Relaxed structures from a DFT study of interstitial N in a stack of monoclinic HfO2(001) between TaN(001) electrodes

They can include metastable forms and reference structures, such as a clean host or a free molecule. Learned potentials proposed many of the starting structures, and made any amorphous part.

A periodic cell (Hf60N66O120Ta65), relaxed in r2SCAN:
311
Lattice="11.465 0 0 0.1213 11.555 0 -0.4724 -0.1275 27.6599" pbc="T T T"
N 3.882 3.592 0.017
Ta 7.636 6.829 0.041
Ta 6.739 11.23 0.001
N 9.162 0.02 0.102
Ta 11.392 0.181 0.07
Ta 8.806 2.37 0.052
Ta 1.77 3.301 0.079
Ta 6.003 3.84 0.12
Ta 10.255 4.728 0.133
N 0.969 5.278 0.133
Ta 0.981 7.471 0.129
Ta 9.731 9.374 0.096
N 8.12 4.474 0.169
Ta 3.175 5.802 0.201
N 3.106 7.996 0.216
Ta 6.229 1.754 1.999
Ta 5.835 6.487 2.029
Ta 9.986 7.407 2.019
Ta 0.329 9.831 2.019
Ta 4.641 10.819 2.016
Ta 2.182 0.775 2.133
Ta 10.718 2.736 2.055
N 5.173 8.609 2.149
N 2.518 10.054 2.143
N 6.95 11.166 2.13
Ta 9.285 0.129 2.21
N 11.431 0.574 2.162
N 8.428 2.107 2.197
N 1.493 3.096 2.182
Ta 3.631 3.792 2.196
N 6.026 4.059 2.23
N 10.38 5.043 2.216
N 3.911 5.901 2.225
N 7.994 6.678 2.159
Ta 7.423 8.903 2.192
N 4.14 1.556 2.308
Ta 8.25 4.272 2.344
Ta 1.171 5.357 2.283
N 0.626 7.638 2.294
Ta 2.794 7.755 2.253
N 9.554 9.57 2.3
N 0.477 9.845 4.243
N 4.662 10.588 4.199
N 1.998 1.089 4.31
N 10.97 2.684 4.308
Ta 1.756 3.367 4.342
N 3.98 3.632 4.314
Ta 6.251 4.019 4.34
Ta 10.162 4.613 4.293
N 8.109 5.095 4.291
N 0.683 5.255 4.331
N 5.648 6.325 4.322
Ta 7.83 7.108 4.29
N 10.028 7.4 4.318
Ta 5.393 8.5 4.323
N 7.514 9.328 4.259
Ta 2.572 10.453 4.294
N 8.813 0.121 4.38
Ta 11.173 0.534 4.355
N 6.412 1.875 4.366
Ta 8.591 2.264 4.408
Ta 3.399 5.88 4.35
Ta 0.792 7.414 4.45
N 3.045 8.137 4.362
Ta 9.786 9.693 4.421
Ta 6.711 11.282 4.378
Ta 4.283 1.296 4.508
Ta 8.221 4.405 6.285
Ta 7.312 8.912 6.342
Ta 3.629 3.975 6.443
N 10.397 4.771 6.408
Ta 1.079 5.304 6.418
N 8.058 6.78 6.423
Ta 0.196 10.163 6.439
N 2.516 10.23 6.425
Ta 4.782 10.742 6.437
N 0.236 0.768 6.462
Ta 2.346 0.915 6.497
Ta 10.62 2.575 6.531
N 1.51 3.145 6.473
N 6.029 4.167 6.473
N 3.836 6.115 6.492
Ta 10.178 7.032 6.528
Ta 2.742 7.919 6.464
N 0.617 8.11 6.468
N 5.03 8.579 6.461
N 9.528 9.381 6.513
N 7.079 11.132 6.513
Ta 9.05 0.116 6.572
N 4.22 1.996 6.581
Ta 5.854 6.475 6.579
Ta 6.318 1.705 6.696
N 8.404 2.32 6.683
Ta 11.252 0.645 8.547
N 8.189 4.581 8.513
Ta 10.25 5.062 8.515
Ta 3.087 5.953 8.494
Ta 0.699 7.349 8.468
Ta 5.451 8.539 8.516
Ta 2.205 10.457 8.534
Ta 4.318 1.007 8.556
Ta 1.94 3.326 8.56
N 3.91 3.947 8.57
Ta 6.054 4.405 8.558
Ta 7.74 6.752 8.583
N 7.437 9.001 8.553
Ta 9.646 9.674 8.573
N 0.209 9.913 8.597
N 4.791 10.512 8.564
N 2.099 1.115 8.658
N 10.654 2.846 8.74
N 1.008 5.204 8.745
N 9.955 7.262 8.72
N 2.744 8.223 8.661
Ta 6.955 11.237 8.659
Ta 8.626 2.075 8.808
N 5.475 6.423 8.829
N 9.033 0.094 8.921
N 6.348 1.996 9.052
O 2.446 3.155 10.619
O 10.133 5.133 10.572
O 0.546 7.561 10.585
O 5.061 8.409 10.566
O 9.493 9.163 10.621
O 1.805 10.259 10.613
O 4.137 0.159 10.656
O 0.11 1.308 10.678
O 6.136 4.442 10.684
O 3.292 6.24 10.702
Hf 2.414 8.245 10.742
O 6.846 10.866 10.71
O 7.741 6.859 10.818
N 8.703 2.465 10.876
Hf 9.956 7.134 10.943
Hf 5.758 6.431 11.041
Hf 10.569 3.217 11.139
Hf 6.721 2.623 11.177
Hf 3.181 1.582 11.567
Hf 5.044 10.141 11.647
Hf 2.637 4.731 11.924
Hf 8.341 10.195 11.914
Hf 0.487 11.298 11.856
O 0.685 4.355 12.142
O 5.025 2.07 12.196
O 3.359 9.072 12.329
O 9.993 11.224 12.286
O 2.079 0.4 12.819
O 4.47 4.941 12.83
O 10.732 6.974 12.909
O 6.594 9.6 12.937
O 5.619 7.152 13.026
O 9.898 4.093 13.078
O 7.66 0.353 13.2
O 2.907 2.9 13.223
O 0.78 9.626 13.155
O 6.92 3.406 13.327
O 8.901 8.635 13.281
O -0.137 1.318 13.488
O 2.171 5.963 13.514
O 4.559 10.928 13.512
Hf 0.11 5.328 13.847
Hf 4.92 3.175 13.999
Hf 2.663 10.045 14.03
Hf 9.458 0.718 14.106
Hf 7.161 7.874 14.107
Hf 4.045 6.427 14.347
Hf 10.827 8.626 14.266
Hf 8.451 4.144 14.415
Hf 1.582 1.848 14.483
Hf 6.339 11.174 14.507
O 7.738 6.019 14.698
O 3.236 8.289 14.824
O 0.779 3.669 14.893
O 10.067 10.543 14.873
O 5.461 1.467 14.957
O 0.326 7.071 15.325
O 2.532 0.179 15.418
O 9.373 2.437 15.366
O 4.958 4.791 15.384
O 7.194 9.437 15.459
O 10.197 5.014 15.624
O 5.717 7.343 15.694
O 1.196 9.626 15.673
O 7.942 0.347 15.785
O 3.374 2.719 15.754
O 9.722 8.368 16.084
O 2.963 6.117 16.17
O 5.21 10.776 16.248
O 0.526 1.51 16.259
O 7.413 3.82 16.25
Hf 11.126 3.358 16.62
Hf 2.024 7.932 16.559
Hf 4.246 1.067 16.688
Hf 6.555 5.649 16.655
Hf 8.959 10.235 16.668
Hf 10.312 6.632 16.968
Hf 1.222 11.248 17.035
Hf 7.959 2.026 17.085
Hf 3.406 4.36 17.063
Hf 5.748 8.985 17.07
O 8.296 6.326 17.409
O 3.753 8.631 17.448
O 10.679 10.988 17.42
O 1.412 3.992 17.489
O 5.985 1.643 17.582
O 0.73 6.929 17.939
O 2.965 0.024 18.022
O 9.862 2.311 18.032
O 5.312 4.646 18.046
O 7.645 9.248 18
O 1.478 9.393 18.231
O 8.297 0.171 18.327
O 10.596 4.771 18.266
O 6.053 7.092 18.336
O 3.74 2.504 18.392
O 9.943 7.636 18.819
O 0.736 0.747 18.944
O 7.616 3.1 18.92
O 3.046 5.423 18.866
O 5.39 10.062 18.879
Hf 7.956 7.367 19.245
Hf 3.373 9.715 19.202
Hf 10.2 0.439 19.266
Hf 1.029 5.107 19.26
Hf 5.619 2.782 19.357
Hf 0.217 8.368 19.587
Hf 7.115 10.767 19.649
Hf 2.435 1.54 19.732
Hf 9.374 3.762 19.685
Hf 4.776 6.063 19.716
O 10.562 10.065 19.862
O 8.442 5.564 20.09
O 3.94 7.914 20.076
O 1.554 3.377 20.202
O 6.201 1.063 20.26
O 1.16 6.747 20.531
O 7.974 9.064 20.528
O 3.491 11.396 20.604
O 10.268 2.096 20.684
O 5.687 4.413 20.699
O 1.922 9.321 20.752
O 8.699 0.05 20.901
O 10.962 4.687 20.901
O 6.506 6.947 21.013
O 4.184 2.402 21.091
O 3.617 5.721 21.512
O 10.673 8.063 21.513
O 6.083 10.494 21.511
O 1.494 1.289 21.567
O 8.253 3.398 21.632
Hf 2.734 7.58 21.772
Hf 9.705 9.81 21.779
Hf 0.422 3.031 21.948
Hf 7.386 5.21 21.908
Hf 5.108 0.776 22.061
O 0.017 10.845 22.132
Hf 2.105 10.945 22.126
Hf 6.444 8.686 22.18
Hf 8.707 1.536 22.286
Hf 10.828 6.232 22.438
Hf 4.21 4.09 22.513
O 4.503 8.135 22.755
O 8.889 5.977 22.959
O 8.297 8.868 23.017
O 6.824 1.332 23.112
O 2.255 3.386 23.081
O 1.487 6.662 23.199
O 2.269 9.088 23.24
O 3.972 11.161 23.209
O 5.917 5.022 23.301
O 10.438 1.988 23.362
O -0.007 4.471 23.395
O 9.158 11.271 23.464
O 4.537 2.203 23.752
Hf -0.401 -0.078 24.089
O 1.564 0.412 24.053
O 6.131 9.448 24.094
O 10.81 7.067 24.308
O 3.59 5.059 24.375
Hf 4.083 9.368 24.4
O 11.143 9.601 24.454
Hf 1.6 5.012 24.574
Hf 2.712 1.857 24.723
Hf 1.048 8.252 24.705
Hf 7.932 10.104 24.664
Hf 6.13 1.856 25.229
Hf 5.317 5.797 25.327
Hf 10.206 2.759 25.51
O 1.234 3.121 25.529
Hf 9.22 6.72 25.457
O 8.23 2.263 25.56
O 7.221 6.449 25.552
O 4.569 7.771 25.559
O 6.755 11.415 25.629
O 5.742 3.805 25.728
O 9.853 4.76 25.678
O 8.935 8.834 25.719
O 2.398 9.543 25.654
O 10.661 0.7 25.807
O 1.503 6.573 25.897
N 0.012 9.444 27.401
N 6.105 1.671 27.479
N 5.045 5.898 27.507
N 9.503 6.89 27.543
N 4.313 10.439 27.455
N 1.583 0.808 27.594
Ta 3.814 1.211 27.609
N 10.569 2.547 27.572
Ta 4.851 8.155 27.647
N 6.921 8.931 27.655
Ta 2.185 10.12 27.654

A periodic cell (Hf60N66O120Ta65), relaxed in r2SCAN:
311
Lattice="11.465 0 0 0.1213 11.555 0 -0.4724 -0.1275 27.6599" pbc="T T T"
Ta 8.784 2.333 0.029
Ta 7.619 6.744 0.047
N 7.363 8.98 0.005
Ta 2.678 10.176 0.037
Ta 11.333 0.073 0.072
Ta 1.746 3.197 0.084
Ta 5.936 3.79 0.088
Ta 10.244 4.677 0.129
N 0.952 5.21 0.147
Ta 0.949 7.44 0.137
Ta 9.656 9.267 0.112
N 9.231 11.475 0.072
N 8.09 4.417 0.153
Ta 3.138 5.753 0.223
N 3.09 7.948 0.23
Ta 6.178 1.644 1.954
Ta 10.676 2.646 2.047
Ta 5.795 6.389 2.028
Ta 9.945 7.3 2.038
Ta 0.272 9.719 2.04
Ta 4.596 10.704 2.028
Ta 2.125 0.665 2.12
N 8.381 2.014 2.148
N 6.891 11.067 2.124
Ta 9.232 0.034 2.183
N 11.375 0.476 2.155
N 1.454 3.002 2.188
Ta 3.598 3.699 2.172
N 5.98 3.963 2.201
N 10.346 4.951 2.214
N 3.871 5.816 2.245
N 7.953 6.572 2.169
N 5.137 8.51 2.162
Ta 7.391 8.795 2.197
N 2.462 9.958 2.194
N 4.082 1.43 2.273
Ta 8.204 4.18 2.32
Ta 1.143 5.268 2.298
N 0.58 7.524 2.312
Ta 2.747 7.675 2.265
N 9.502 9.469 2.312
N 6.333 1.776 4.228
N 4.643 10.47 4.22
N 8.76 0.003 4.345
Ta 11.116 0.389 4.347
N 1.93 0.961 4.289
N 10.917 2.554 4.283
Ta 1.706 3.254 4.346
N 3.913 3.505 4.314
Ta 6.192 3.9 4.328
Ta 10.113 4.495 4.283
N 8.057 4.966 4.275
N 0.633 5.13 4.345
N 5.597 6.194 4.341
Ta 7.777 6.975 4.298
N 9.984 7.258 4.343
Ta 5.345 8.366 4.347
N 7.447 9.207 4.265
N 0.432 9.719 4.264
Ta 2.547 10.335 4.331
Ta 8.543 2.145 4.363
Ta 3.35 5.761 4.368
N 2.987 8.008 4.399
Ta 9.723 9.562 4.418
Ta 6.681 11.186 4.416
Ta 4.205 1.175 4.467
Ta 0.751 7.286 4.471
Ta 8.164 4.263 6.263
Ta 7.254 8.731 6.349
N 0.199 0.625 6.436
N 10.348 4.615 6.397
Ta 1.031 5.175 6.438
N 8.002 6.605 6.438
Ta 2.302 0.783 6.469
Ta 6.262 1.553 6.503
Ta 10.559 2.409 6.472
N 1.451 3.014 6.466
Ta 3.579 3.831 6.474
N 5.978 4.006 6.494
N 3.781 5.964 6.522
Ta 2.696 7.776 6.516
N 0.574 7.946 6.506
N 4.981 8.43 6.487
N 9.479 9.208 6.521
Ta 0.142 10.008 6.452
N 2.46 10.092 6.458
Ta 4.723 10.596 6.476
N 7.014 10.938 6.506
Ta 9.103 11.49 6.549
N 4.174 1.847 6.558
N 8.343 2.139 6.554
Ta 5.796 6.306 6.609
Ta 10.118 6.881 6.564
Ta 11.168 0.453 8.492
Ta 4.308 0.89 8.533
N 8.15 4.374 8.477
Ta 10.215 4.866 8.489
Ta 3.016 5.816 8.523
Ta 0.606 7.205 8.54
Ta 2.123 10.329 8.547
N 2.07 0.968 8.635
Ta 1.89 3.15 8.562
N 3.856 3.781 8.605
Ta 6.03 4.185 8.616
Ta 7.678 6.551 8.6
Ta 5.41 8.34 8.561
N 7.394 8.799 8.563
Ta 9.591 9.457 8.581
N 0.138 9.709 8.628
N 4.723 10.348 8.602
Ta 6.898 11.058 8.604
N 6.293 1.717 8.726
Ta 8.477 1.868 8.661
N 10.608 2.653 8.669
N 2.655 8.098 8.742
N 0.946 5.044 8.78
N 9.885 7.041 8.797
N 5.44 6.207 8.911
N 9.096 11.434 8.872
O 0.016 1.135 10.582
N 8.625 2.194 10.607
O 10.039 4.856 10.56
O 5.164 8.243 10.621
O 9.437 8.941 10.649
O 1.74 10.159 10.639
O 4.223 0.09 10.688
O 2.393 3.02 10.673
O 6.281 4.198 10.744
O 3.22 6.147 10.695
O 6.904 10.732 10.653
O 0.432 7.352 10.807
Hf 2.295 8.132 10.815
O 7.697 6.635 10.855
Hf 10.448 2.92 10.987
Hf 9.808 6.808 11.012
Hf 5.698 6.181 11.122
Hf 3.434 1.597 11.599
Hf 5.138 10.022 11.601
Hf 8.465 10.168 11.81
Hf 7.18 2.683 11.883
Hf 2.512 4.657 11.896
Hf 0.555 11.302 11.885
O 5.211 2.194 12.266
O 0.578 4.32 12.263
O 3.381 9.046 12.304
O 10.008 11.267 12.312
O 4.453 5.041 12.745
O 2.18 0.456 12.763
O 9.261 2.992 12.904
O 6.778 9.692 12.936
O 7.577 0.733 13.091
O 9.949 5.848 13.087
O 5.702 7.2 13.068
O 2.962 2.974 13.231
O 0.834 9.659 13.175
O 9.131 8.594 13.318
O 2.189 6.108 13.421
O -0.038 1.302 13.503
O 4.651 10.906 13.466
O 6.892 3.792 13.593
Hf 9.43 1.072 14.01
Hf 0.273 5.475 13.95
Hf 2.749 10.132 13.987
Hf 4.888 3.333 14.068
Hf 7.238 7.977 14.132
Hf 4.076 6.568 14.293
Hf 8.7 4.397 14.395
Hf 10.833 9.027 14.45
Hf 1.621 1.924 14.464
Hf 6.396 11.321 14.464
O 7.798 6.188 14.817
O 3.273 8.404 14.832
O 5.428 1.57 14.913
O 0.781 3.755 14.883
O 10.053 10.822 14.907
O 0.277 7.275 15.184
O 2.597 0.282 15.387
O 4.968 4.972 15.377
O 7.285 9.592 15.447
O 9.513 2.614 15.456
O 7.941 0.582 15.715
O 10.312 5.125 15.675
O 5.763 7.507 15.691
O 1.212 9.766 15.68
O 3.428 2.871 15.753
O 2.925 6.228 16.109
O 7.567 4.013 16.216
O 9.826 8.621 16.244
O 5.283 10.912 16.224
O 0.644 1.646 16.292
Hf 6.617 5.791 16.636
Hf 2.077 8.068 16.563
Hf 4.286 1.191 16.681
Hf 11.18 3.452 16.685
Hf 8.954 10.48 16.694
Hf 10.327 6.788 16.985
Hf 8.013 2.219 17.082
Hf 3.448 4.512 17.065
Hf 5.803 9.125 17.067
Hf 1.269 11.379 17.057
O 8.344 6.468 17.433
O 3.793 8.746 17.437
O 10.721 11.157 17.431
O 6.028 1.824 17.525
O 1.469 4.12 17.492
O 0.754 7.054 17.878
O 3.014 0.138 18.019
O 5.355 4.769 18.022
O 7.681 9.401 18.007
O 9.917 2.428 18.081
O 1.523 9.505 18.233
O 8.319 0.318 18.31
O 10.638 4.886 18.289
O 6.099 7.217 18.338
O 3.773 2.619 18.385
O 3.084 5.564 18.846
O 7.651 3.235 18.913
O 9.988 7.693 18.869
O 5.419 10.181 18.871
O 0.78 0.841 18.971
Hf 3.413 9.813 19.215
Hf 10.243 0.545 19.291
Hf 5.651 2.89 19.345
Hf 1.067 5.208 19.268
Hf 7.991 7.463 19.276
Hf 0.252 8.476 19.587
Hf 2.487 1.644 19.747
Hf 9.414 3.87 19.716
Hf 4.819 6.174 19.716
Hf 7.152 10.867 19.654
O 10.574 10.151 19.851
O 8.472 5.665 20.123
O 3.981 8.022 20.084
O 6.207 1.156 20.228
O 1.58 3.473 20.196
O 1.216 6.859 20.483
O 8.002 9.155 20.527
O 3.408 -0.073 20.609
O 10.298 2.19 20.706
O 5.712 4.506 20.678
O 1.952 9.412 20.753
O 8.721 0.143 20.895
O 11 4.787 20.905
O 6.523 7.027 21.022
O 4.197 2.492 21.075
O 3.636 5.802 21.499
O 10.711 8.136 21.521
O 6.114 10.58 21.503
O 1.538 1.371 21.574
O 8.274 3.475 21.639
Hf 2.744 7.656 21.78
Hf 9.728 9.878 21.784
Hf 7.379 5.274 21.923
Hf 5.107 0.846 22.047
Hf 0.441 3.104 21.951
O 0.04 10.932 22.107
Hf 2.131 11.018 22.133
Hf 6.447 8.767 22.184
Hf 8.721 1.604 22.308
Hf 4.191 4.16 22.514
Hf 10.803 6.304 22.463
O 4.509 8.207 22.753
O 8.87 6.037 22.998
O 8.315 8.924 22.999
O 6.827 1.394 23.089
O 2.246 3.466 23.063
O 1.482 6.721 23.191
O 2.272 9.147 23.249
O 4.004 11.195 23.202
O 5.904 5.064 23.297
O 10.465 2.025 23.374
O -0.026 4.532 23.382
O 9.166 11.321 23.453
O 4.522 2.239 23.73
Hf -0.383 -0.038 24.08
O 1.583 0.444 24.059
O 6.158 9.453 24.106
O 10.805 7.084 24.336
O 3.57 5.099 24.374
Hf 4.092 9.407 24.424
O 11.12 9.621 24.373
Hf 1.571 5.041 24.571
Hf 2.725 1.891 24.742
Hf 1.039 8.291 24.711
Hf 7.97 10.116 24.672
Hf 6.124 1.847 25.217
Hf 5.299 5.799 25.342
O 8.219 2.238 25.534
Hf 10.2 2.731 25.536
O 1.214 3.138 25.516
Hf 9.205 6.683 25.463
O 7.21 6.41 25.561
O 4.563 7.781 25.555
O 6.749 11.404 25.601
O 5.72 3.795 25.704
O 9.848 4.732 25.668
O 8.918 8.795 25.718
O 2.391 9.544 25.664
O 10.628 0.644 25.818
O 1.456 6.577 25.902
N 6.085 1.644 27.442
N -0.012 9.384 27.404
N 5.003 5.852 27.505
N 4.317 10.412 27.453
N 1.539 0.756 27.606
Ta 3.793 1.174 27.574
N 10.544 2.489 27.583
N 3.367 3.428 27.635
N 9.475 6.832 27.556
Ta 6.264 11.072 27.646
Ta 4.834 8.091 27.654

A periodic cell (Hf60N66O120Ta65), relaxed in r2SCAN:
311
Lattice="11.465 0 0 0.1213 11.555 0 -0.4724 -0.1275 27.6599" pbc="T T T"
N 3.847 3.599 0.014
Ta 7.617 6.834 0.041
Ta 5.295 8.277 0
N 7.365 9.056 0.004
Ta 6.71 11.248 -0.002
N 9.177 0.026 0.107
Ta 11.41 0.202 0.055
Ta 8.803 2.371 0.055
Ta 1.734 3.316 0.09
Ta 5.969 3.842 0.111
Ta 10.23 4.722 0.138
N 0.954 5.281 0.129
Ta 0.985 7.44 0.138
Ta 9.743 9.402 0.094
N 8.096 4.468 0.175
Ta 3.166 5.8 0.202
N 3.09 7.994 0.22
Ta 6.202 1.761 1.996
Ta 5.806 6.48 2.029
Ta 9.943 7.405 2.03
Ta 0.327 9.825 2.01
Ta 10.697 2.741 2.063
N 2.519 10.054 2.134
Ta 4.636 10.85 2.107
N 6.919 11.154 2.095
Ta 9.281 0.151 2.237
N 11.41 0.571 2.15
Ta 2.149 0.776 2.155
N 8.398 2.114 2.196
N 1.46 3.097 2.193
Ta 3.595 3.788 2.202
N 5.995 4.052 2.221
N 10.35 5.045 2.223
N 3.881 5.899 2.234
N 7.956 6.67 2.161
N 5.166 8.604 2.164
Ta 7.411 8.885 2.19
N 4.099 1.578 2.311
Ta 8.219 4.27 2.349
Ta 1.14 5.364 2.29
N 0.592 7.636 2.303
Ta 2.77 7.761 2.259
N 9.54 9.584 2.282
N 0.441 9.825 4.232
N 1.926 1.104 4.335
N 10.934 2.688 4.317
N 3.937 3.633 4.321
Ta 6.21 4.032 4.341
Ta 10.13 4.621 4.304
N 8.079 5.098 4.299
N 0.655 5.263 4.34
N 5.606 6.316 4.323
Ta 7.803 7.109 4.3
N 9.998 7.42 4.318
Ta 5.372 8.484 4.344
N 7.471 9.325 4.252
Ta 2.521 10.461 4.294
N 4.616 10.545 4.261
Ta 6.676 11.29 4.264
N 8.746 0.11 4.355
Ta 11.162 0.533 4.361
N 6.36 1.881 4.357
Ta 8.565 2.263 4.417
Ta 1.714 3.366 4.351
Ta 3.357 5.883 4.36
N 2.997 8.137 4.375
Ta 9.768 9.698 4.401
Ta 4.223 1.293 4.513
Ta 0.766 7.42 4.461
Ta 8.172 4.404 6.297
Ta 3.584 3.976 6.448
N 10.35 4.798 6.416
Ta 1.039 5.306 6.434
N 8.028 6.797 6.428
Ta 7.279 8.937 6.353
Ta 0.182 10.161 6.438
N 2.471 10.229 6.433
Ta 4.693 10.777 6.44
N 6.967 11.133 6.426
Ta 8.978 0.149 6.535
Ta 2.248 0.916 6.53
Ta 10.555 2.617 6.537
N 1.459 3.14 6.487
N 5.976 4.171 6.476
N 3.801 6.122 6.502
Ta 10.142 7.038 6.526
Ta 2.702 7.928 6.477
N 0.575 8.116 6.486
N 4.999 8.605 6.457
N 9.499 9.419 6.504
N 0.03 0.767 6.569
N 4.152 1.969 6.579
Ta 5.822 6.484 6.578
Ta 6.274 1.677 6.708
N 8.349 2.345 6.698
Ta 4.284 0.998 8.55
N 8.147 4.589 8.512
Ta 10.182 5.067 8.533
Ta 3.058 5.969 8.508
Ta 0.643 7.351 8.488
Ta 5.426 8.538 8.517
Ta 2.066 10.448 8.539
N 4.858 10.547 8.523
Ta 1.89 3.345 8.575
N 3.863 3.955 8.565
Ta 6.021 4.405 8.56
Ta 7.708 6.753 8.592
N 7.4 9.017 8.582
Ta 9.531 9.717 8.6
N 0.116 9.936 8.605
Ta 7.074 11.248 8.64
Ta 11.033 0.623 8.679
N 2.065 1.084 8.669
N 10.634 2.85 8.734
N 0.972 5.216 8.749
N 9.911 7.243 8.736
N 2.697 8.271 8.696
Ta 8.63 2 8.821
N 5.442 6.419 8.841
N 6.325 2.034 8.991
N 8.983 0.002 9.656
O 3.998 0.064 10.637
O 2.432 3.156 10.615
O 10.111 5.175 10.582
O 0.472 7.583 10.58
O 5.131 8.41 10.568
O 9.416 9.098 10.63
O 1.701 10.259 10.62
O 0.043 1.306 10.712
O 6.089 4.406 10.654
O 3.26 6.271 10.709
O 6.668 11.195 10.689
O 7.694 6.79 10.812
Hf 2.329 8.273 10.774
N 8.679 2.525 10.874
Hf 6.701 2.571 11.129
Hf 5.701 6.394 11.093
Hf 9.886 7.166 11.1
Hf 10.539 3.263 11.16
Hf 3.216 1.587 11.539
Hf 8.423 10.585 11.542
Hf 5.093 10.129 11.643
Hf 2.655 4.73 11.928
Hf 0.537 11.335 11.934
O 0.708 4.358 12.145
O 5.042 2.013 12.199
O 3.356 9.095 12.297
O 10.097 11.135 12.421
O 2.161 0.419 12.845
O 4.547 4.997 12.763
O 6.816 9.698 12.776
O 10.908 6.926 12.895
O 5.624 7.245 13.013
O 9.926 4.083 13.086
O 7.744 0.503 13.162
O 2.957 2.938 13.215
O 9.034 8.388 13.235
O 0.835 9.616 13.177
O 6.93 3.43 13.303
O -0.07 1.308 13.544
O 4.653 10.827 13.54
O 2.231 5.919 13.551
Hf 0.171 5.307 13.878
Hf 4.97 3.173 13.982
Hf 7.257 7.92 14.009
Hf 2.716 10.029 14.041
Hf 9.516 0.701 14.148
Hf 4.107 6.438 14.347
Hf 10.85 8.599 14.254
Hf 8.458 4.147 14.408
Hf 6.451 11.187 14.437
Hf 1.664 1.851 14.504
O 7.74 6.016 14.676
O 3.265 8.272 14.818
O 5.505 1.462 14.924
O 0.836 3.654 14.918
O 10.091 10.496 14.895
O 0.369 7.06 15.342
O 2.597 0.17 15.425
O 9.416 2.441 15.384
O 4.985 4.783 15.358
O 7.255 9.433 15.385
O 10.233 5.005 15.624
O 5.749 7.345 15.682
O 1.261 9.629 15.69
O 7.995 0.338 15.776
O 3.42 2.704 15.754
O 9.766 8.348 16.099
O 7.435 3.812 16.236
O 3.017 6.119 16.188
O 5.306 10.784 16.22
O 0.582 1.502 16.274
Hf 11.158 3.341 16.622
Hf 6.588 5.662 16.63
Hf 2.057 7.921 16.564
Hf 4.303 1.042 16.669
Hf 9.007 10.213 16.669
Hf 10.348 6.618 16.97
Hf 5.782 8.984 17.027
Hf 1.269 11.239 17.039
Hf 7.998 2.025 17.079
Hf 3.439 4.352 17.057
O 8.328 6.308 17.407
O 3.79 8.645 17.435
O 10.719 10.985 17.424
O 1.447 3.985 17.496
O 6.027 1.64 17.574
O 0.763 6.919 17.948
O 3.01 0.016 18.021
O 9.896 2.299 18.04
O 5.343 4.642 18.031
O 7.667 9.231 17.972
O 1.513 9.381 18.243
O 8.329 0.161 18.322
O 10.629 4.757 18.271
O 6.081 7.084 18.327
O 3.776 2.495 18.393
O 9.971 7.626 18.823
O 7.649 3.1 18.912
O 3.076 5.411 18.869
O 5.422 10.058 18.862
O 0.772 0.732 18.955
Hf 7.98 7.358 19.232
Hf 3.412 9.709 19.198
Hf 10.232 0.433 19.264
Hf 5.65 2.781 19.345
Hf 1.063 5.099 19.261
Hf 0.245 8.36 19.587
Hf 7.137 10.765 19.632
Hf 2.469 1.536 19.729
Hf 9.402 3.759 19.685
Hf 4.807 6.058 19.702
O 10.585 10.055 19.862
O 8.469 5.56 20.095
O 3.965 7.906 20.074
O 1.578 3.369 20.209
O 6.226 1.061 20.256
O 1.185 6.742 20.534
O 7.993 9.062 20.513
O 3.52 11.394 20.606
O 10.292 2.092 20.689
O 5.71 4.409 20.693
O 1.952 9.315 20.758
O 8.722 0.046 20.897
O 10.986 4.683 20.908
O 6.527 6.941 21.009
O 4.207 2.399 21.093
O 3.636 5.714 21.51
O 10.69 8.054 21.518
O 6.1 10.489 21.498
O 1.515 1.28 21.569
O 8.268 3.391 21.633
Hf 2.751 7.57 21.77
Hf 9.718 9.801 21.768
Hf 0.436 3.02 21.945
Hf 7.404 5.206 21.904
Hf 5.124 0.767 22.052
O 0.035 10.829 22.137
Hf 2.125 10.939 22.122
Hf 6.456 8.682 22.167
Hf 8.718 1.529 22.283
Hf 10.839 6.226 22.444
Hf 4.229 4.087 22.505
O 4.519 8.126 22.753
O 8.901 5.974 22.969
O 8.305 8.864 23.011
O 6.836 1.314 23.118
O 2.269 3.377 23.087
O 1.495 6.655 23.2
O 3.986 11.153 23.205
O 5.931 5.019 23.299
O 2.283 9.077 23.251
O 10.444 1.982 23.364
O -0.001 4.459 23.402
O 9.174 11.261 23.461
O 4.549 2.195 23.752
Hf -0.385 -0.089 24.085
O 1.578 0.407 24.055
O 6.136 9.45 24.084
O 10.822 7.061 24.321
O 3.6 5.055 24.368
Hf 4.092 9.361 24.393
O -0.299 9.599 24.48
Hf 1.61 5.001 24.567
Hf 2.72 1.859 24.716
Hf 1.064 8.24 24.715
Hf 7.934 10.108 24.652
Hf 6.124 1.85 25.233
Hf 5.317 5.799 25.319
Hf 10.199 2.76 25.503
O 1.241 3.116 25.536
Hf 9.222 6.723 25.463
O 8.226 2.257 25.562
O 7.22 6.451 25.559
O 4.565 7.77 25.558
O 6.752 11.402 25.647
O 5.737 3.803 25.727
O 9.84 4.759 25.683
O 8.926 8.844 25.721
O 2.409 9.552 25.675
O 10.669 0.706 25.798
O 1.528 6.553 25.899
N -0.036 9.427 27.381
N 6.103 1.683 27.481
N 5.028 5.888 27.501
N 1.583 0.804 27.619
Ta 3.809 1.227 27.624
N 10.562 2.541 27.571
N 9.48 6.894 27.553
N 4.272 10.45 27.584
Ta 2.052 10.112 27.652
